Relaxed structures: ZrNCl on CdI2

In the stack, the two sheets are strained by up to about 3% to share a cell.

The stack (Cd3Cl8I6N8Zr8), relaxed in r2SCAN+rVV10:
33
Lattice="7.2885 0 0 -3.6443 6.3121 0 0 0 27.2693" pbc="T T F"
I 2.429 0.001 6.982
I 6.073 2.103 6.982
I 2.43 4.208 6.983
Cd -0.001 0.001 8.728
Cd 3.644 2.104 8.726
Cd 0 4.208 8.726
I 1.209 2.109 10.472
I -2.422 4.207 10.465
I 1.212 6.309 10.476
Cl 2.137 1.218 14.068
Cl 5.78 1.229 14.063
Cl 0.309 4.379 14.057
Cl 3.946 4.382 14.076
Zr 0.31 2.274 15.854
Zr 3.955 2.273 15.855
Zr -1.511 5.43 15.855
Zr 2.133 5.429 15.855
N 0.31 0.171 16.299
N 3.955 0.169 16.299
N -1.512 3.326 16.299
N 2.131 3.325 16.299
N 0.31 2.273 18.007
N 3.954 2.273 18.006
N -1.512 5.429 18.006
N 2.132 5.429 18.006
Zr 0.309 0.168 18.451
Zr 3.954 0.167 18.451
Zr -1.513 3.324 18.451
Zr 2.131 3.324 18.451
Cl 2.133 1.223 20.241
Cl 5.778 1.223 20.241
Cl 0.311 4.379 20.241
Cl 3.956 4.379 20.241
